Relaxed structures: AgMg(110) on MoC(10−10) (tungsten carbide structure)

The metal film is strained to fit the substrate, and the learned potential PET-MAD placed it. DFT then relaxed the substrate's upper half and the film's two nearest planes, with the rest of the film rigid.

The interface (24 Ag, 44 C, 24 Mg and 44 Mo atoms), relaxed in r2SCAN+rVV10:
136
Lattice="-5.8119 2.8149 0 -8.7179 -11.2595 0 0 0 28.2792" pbc="T T F"
C -14.525 -8.444 5.5
C -11.619 -8.444 5.5
C -8.713 -8.444 5.5
C -11.619 -5.629 5.5
C -8.713 -5.629 5.5
C -5.808 -5.629 5.5
C -8.713 -2.814 5.5
C -5.808 -2.814 5.5
C -2.901 -2.814 5.5
C -5.808 0.001 5.5
C -2.902 0.001 5.5
Mo -10.166 -9.851 5.885
Mo -13.072 -7.036 5.885
Mo -10.166 -7.036 5.885
Mo -7.26 -7.036 5.885
Mo -10.166 -4.221 5.885
Mo -7.26 -4.221 5.885
Mo -4.354 -4.221 5.885
Mo -7.26 -1.406 5.885
Mo -4.354 -1.406 5.885
Mo -1.448 -1.406 5.885
Mo -4.354 1.409 5.885
Mo -11.624 -8.445 8.004
Mo -8.718 -8.445 8.004
Mo -11.624 -5.63 8.004
Mo -8.718 -5.63 8.004
Mo -5.812 -5.63 8.004
Mo -8.718 -2.815 8.004
Mo -5.812 -2.815 8.004
Mo -2.906 -2.815 8.004
Mo -5.812 0 8.004
Mo -2.906 0 8.004
Mo 0 0 8.004
C -10.171 -9.852 8.832
C -13.077 -7.037 8.832
C -10.171 -7.037 8.832
C -7.265 -7.037 8.832
C -10.171 -4.222 8.832
C -7.265 -4.222 8.832
C -4.359 -4.222 8.832
C -7.265 -1.407 8.832
C -4.359 -1.407 8.832
C -1.453 -1.407 8.832
C -4.359 1.407 8.832
Mo -13.077 -8.447 10.523
Mo -10.172 -8.445 10.521
Mo -7.263 -8.447 10.525
Mo -10.173 -5.63 10.528
Mo -7.263 -5.631 10.532
Mo -4.363 -5.631 10.527
Mo -7.262 -2.818 10.526
Mo -4.361 -2.817 10.526
Mo -7.263 -0.001 10.522
Mo -4.359 -0.002 10.52
Mo -1.45 -0.002 10.521
C -8.722 -1.401 11.347
C -2.906 -1.408 11.344
C -2.907 1.408 11.35
C -8.714 -9.858 11.353
C -11.628 -7.039 11.355
C -8.716 -7.036 11.352
C -5.812 -7.039 11.367
C -8.716 -4.227 11.359
C -5.814 -4.225 11.373
C -5.81 -1.411 11.354
C -5.807 1.407 11.358
Mo -11.626 -8.448 13.031
Mo -8.723 -8.448 13.015
Mo -11.616 -5.632 13.05
Mo -8.72 -5.632 13.043
Mo -8.722 -2.808 13.005
Mo -5.812 -2.815 13.049
Mo -2.911 -2.813 13.031
Mo -5.815 -0.011 13.031
Mo -2.893 -0.005 13.017
Mo -5.806 2.807 13.047
Mo -5.817 -5.636 13.054
C -10.162 -9.85 13.686
C -13.068 -7.039 13.745
C -10.177 -7.041 13.675
C -7.266 -1.424 13.715
C -4.344 -1.404 13.727
C -1.457 -1.422 13.683
C -7.289 -7.049 13.777
C -10.157 -4.198 13.778
C -7.284 -4.217 13.833
C -4.354 -4.227 13.81
C -4.358 1.38 13.766
Mg -7.658 -8.888 15.719
Mg -5.802 -4.443 15.675
Mg -8.659 -3.45 15.681
Mg -3.936 -0.412 15.698
Ag -12.989 -8.833 15.784
Mg -10.581 -7.34 15.776
Ag -11.149 -4.499 15.834
Ag -6.386 -1.641 15.812
Mg -6.792 1.111 15.78
Ag -10.21 -10.181 15.866
Ag -8.026 -6.177 15.877
Ag -3.34 -3.395 15.869
Ag -9.161 -8.174 18.041
Ag -12.092 -6.751 18.041
Ag -4.33 -5.345 17.976
Ag -7.241 -3.939 18.049
Ag -2.437 -1.081 18.033
Ag -5.316 0.275 18.043
Mg -8.699 -10.974 18.109
Mg -11.619 -9.548 18.145
Mg -9.657 -5.353 18.092
Mg -4.836 -2.52 18.088
Mg -6.729 -6.758 18.185
Mg -7.733 -1.115 18.157
Ag -10.153 -10.278 20.435
Ag -13.059 -8.87 20.435
Mg -7.731 -8.871 20.435
Mg -10.637 -7.463 20.435
Ag -8.215 -6.056 20.435
Ag -11.121 -4.648 20.435
Mg -5.794 -4.648 20.435
Mg -8.7 -3.241 20.435
Ag -3.372 -3.241 20.435
Ag -6.278 -1.833 20.435
Mg -3.856 -0.426 20.435
Mg -6.762 0.982 20.435
Mg -8.7 -10.982 22.759
Mg -11.606 -9.574 22.759
Ag -9.184 -8.167 22.759
Ag -12.09 -6.759 22.759
Mg -6.762 -6.759 22.759
Mg -9.668 -5.352 22.759
Ag -4.341 -5.352 22.759
Ag -7.247 -3.945 22.759
Mg -4.825 -2.537 22.759
Mg -7.731 -1.13 22.759
Ag -2.403 -1.13 22.759
Ag -5.309 0.278 22.759

The strained film alone (24 Ag and 24 Mg atoms), relaxed in r2SCAN+rVV10:
48
Lattice="-5.8119 2.8149 0 -8.7179 -11.2595 0 0 0 28.2792" pbc="T T F"
Mg -5.774 -4.61 15.644
Mg -7.734 -8.873 15.651
Mg -10.62 -7.423 15.656
Mg -8.7 -3.237 15.655
Mg -3.853 -0.434 15.656
Mg -6.745 1.019 15.652
Ag -10.167 -10.249 15.862
Ag -13.022 -8.865 15.852
Ag -8.165 -6.06 15.864
Ag -11.152 -4.61 15.865
Ag -3.341 -3.228 15.868
Ag -6.299 -1.798 15.854
Mg -8.694 -10.973 18.107
Mg -11.603 -9.568 18.124
Ag -9.182 -8.158 18.056
Mg -6.758 -6.753 18.134
Ag -12.084 -6.75 18.056
Mg -9.663 -5.343 18.1
Ag -4.339 -5.339 18.055
Ag -7.241 -3.94 18.057
Mg -4.822 -2.526 18.109
Mg -7.726 -1.127 18.126
Ag -2.392 -1.127 18.057
Ag -5.307 0.286 18.056
Ag -10.153 -10.278 20.435
Ag -13.059 -8.87 20.435
Mg -7.731 -8.871 20.435
Mg -10.637 -7.463 20.435
Ag -8.215 -6.056 20.435
Ag -11.121 -4.648 20.435
Mg -5.794 -4.648 20.435
Mg -8.7 -3.241 20.435
Ag -3.372 -3.241 20.435
Ag -6.278 -1.833 20.435
Mg -3.856 -0.426 20.435
Mg -6.762 0.982 20.435
Mg -8.7 -10.982 22.759
Mg -11.606 -9.574 22.759
Ag -9.184 -8.167 22.759
Ag -12.09 -6.759 22.759
Mg -6.762 -6.759 22.759
Mg -9.668 -5.352 22.759
Ag -4.341 -5.352 22.759
Ag -7.247 -3.945 22.759
Mg -4.825 -2.537 22.759
Mg -7.731 -1.13 22.759
Ag -2.403 -1.13 22.759
Ag -5.309 0.278 22.759

The substrate's slab alone (44 C and 44 Mo atoms), relaxed in r2SCAN+rVV10:
88
Lattice="-5.8119 2.8149 0 -8.7179 -11.2595 0 0 0 28.2792" pbc="T T F"
C -14.525 -8.444 5.5
C -11.619 -8.444 5.5
C -8.713 -8.444 5.5
C -11.619 -5.629 5.5
C -8.713 -5.629 5.5
C -5.808 -5.629 5.5
C -8.713 -2.814 5.5
C -5.808 -2.814 5.5
C -2.901 -2.814 5.5
C -5.808 0.001 5.5
C -2.902 0.001 5.5
Mo -10.166 -9.851 5.885
Mo -13.072 -7.036 5.885
Mo -10.166 -7.036 5.885
Mo -7.26 -7.036 5.885
Mo -10.166 -4.221 5.885
Mo -7.26 -4.221 5.885
Mo -4.354 -4.221 5.885
Mo -7.26 -1.406 5.885
Mo -4.354 -1.406 5.885
Mo -1.448 -1.406 5.885
Mo -4.354 1.409 5.885
Mo -11.624 -8.445 8.004
Mo -8.718 -8.445 8.004
Mo -11.624 -5.63 8.004
Mo -8.718 -5.63 8.004
Mo -5.812 -5.63 8.004
Mo -8.718 -2.815 8.004
Mo -5.812 -2.815 8.004
Mo -2.906 -2.815 8.004
Mo -5.812 0 8.004
Mo -2.906 0 8.004
Mo 0 0 8.004
C -10.171 -9.852 8.832
C -13.077 -7.037 8.832
C -10.171 -7.037 8.832
C -7.265 -7.037 8.832
C -10.171 -4.222 8.832
C -7.265 -4.222 8.832
C -4.359 -4.222 8.832
C -7.265 -1.407 8.832
C -4.359 -1.407 8.832
C -1.453 -1.407 8.832
C -4.359 1.407 8.832
Mo -13.077 -8.445 10.525
Mo -10.171 -8.445 10.525
Mo -7.265 -8.445 10.525
Mo -10.171 -5.631 10.525
Mo -7.265 -5.631 10.525
Mo -4.359 -5.631 10.525
Mo -7.265 -2.816 10.525
Mo -4.359 -2.816 10.525
Mo -7.265 -0.001 10.525
Mo -4.359 -0.001 10.525
Mo -1.453 -0.001 10.525
C -8.718 -9.853 11.348
C -11.624 -7.038 11.348
C -8.718 -7.038 11.348
C -5.812 -7.038 11.348
C -8.718 -4.223 11.348
C -5.812 -4.223 11.348
C -8.718 -1.408 11.348
C -5.812 -1.408 11.348
C -2.906 -1.408 11.348
C -5.812 1.406 11.348
C -2.906 1.406 11.348
Mo -11.624 -8.446 13.062
Mo -8.719 -8.446 13.062
Mo -11.624 -5.631 13.062
Mo -8.719 -5.631 13.062
Mo -5.812 -5.631 13.062
Mo -8.719 -2.817 13.062
Mo -5.812 -2.817 13.062
Mo -2.907 -2.817 13.062
Mo -5.813 -0.002 13.062
Mo -2.907 -0.002 13.062
Mo -0.001 -0.002 13.062
C -10.172 -9.854 13.655
C -13.078 -7.039 13.655
C -10.172 -7.039 13.655
C -7.266 -7.039 13.655
C -10.172 -4.224 13.655
C -7.266 -4.224 13.655
C -4.36 -4.224 13.655
C -7.266 -1.409 13.655
C -4.36 -1.409 13.655
C -1.454 -1.409 13.655
C -4.36 1.406 13.655

The strained film alone (24 Ag and 24 Mg atoms), relaxed in r2SCAN+rVV10:
48
Lattice="-5.8119 2.8149 0 -8.7179 -11.2595 0 0 0 28.2792" pbc="T T F"
Mg -7.714 -8.909 15.717
Mg -10.62 -7.501 15.717
Mg -5.777 -4.687 15.717
Mg -8.683 -3.279 15.717
Mg -3.84 -0.464 15.717
Mg -6.746 0.943 15.717
Ag -10.135 -10.315 15.982
Ag -13.041 -8.908 15.982
Ag -8.198 -6.093 15.982
Ag -11.104 -4.686 15.982
Ag -3.354 -3.278 15.982
Ag -6.26 -1.871 15.982
Ag -9.173 -8.211 18.113
Ag -12.079 -6.803 18.113
Ag -4.33 -5.396 18.113
Ag -7.236 -3.988 18.113
Ag -2.393 -1.173 18.113
Ag -5.299 0.234 18.113
Mg -8.686 -11.027 18.246
Mg -11.592 -9.62 18.246
Mg -6.749 -6.805 18.246
Mg -9.655 -5.397 18.246
Mg -4.812 -2.583 18.246
Mg -7.718 -1.175 18.246
Ag -10.139 -10.32 20.547
Ag -13.045 -8.913 20.547
Mg -7.718 -8.913 20.547
Mg -10.624 -7.505 20.547
Ag -8.202 -6.098 20.547
Ag -11.108 -4.69 20.547
Mg -5.78 -4.69 20.547
Mg -8.686 -3.283 20.547
Ag -3.359 -3.283 20.547
Ag -6.265 -1.876 20.547
Mg -3.843 -0.468 20.547
Mg -6.749 0.939 20.547
Mg -8.686 -11.024 22.872
Mg -11.592 -9.616 22.872
Ag -9.171 -8.209 22.872
Ag -12.077 -6.802 22.872
Mg -6.749 -6.802 22.872
Mg -9.655 -5.394 22.872
Ag -4.327 -5.394 22.872
Ag -7.233 -3.987 22.872
Mg -4.812 -2.579 22.872
Mg -7.718 -1.172 22.872
Ag -2.39 -1.172 22.872
Ag -5.296 0.236 22.872
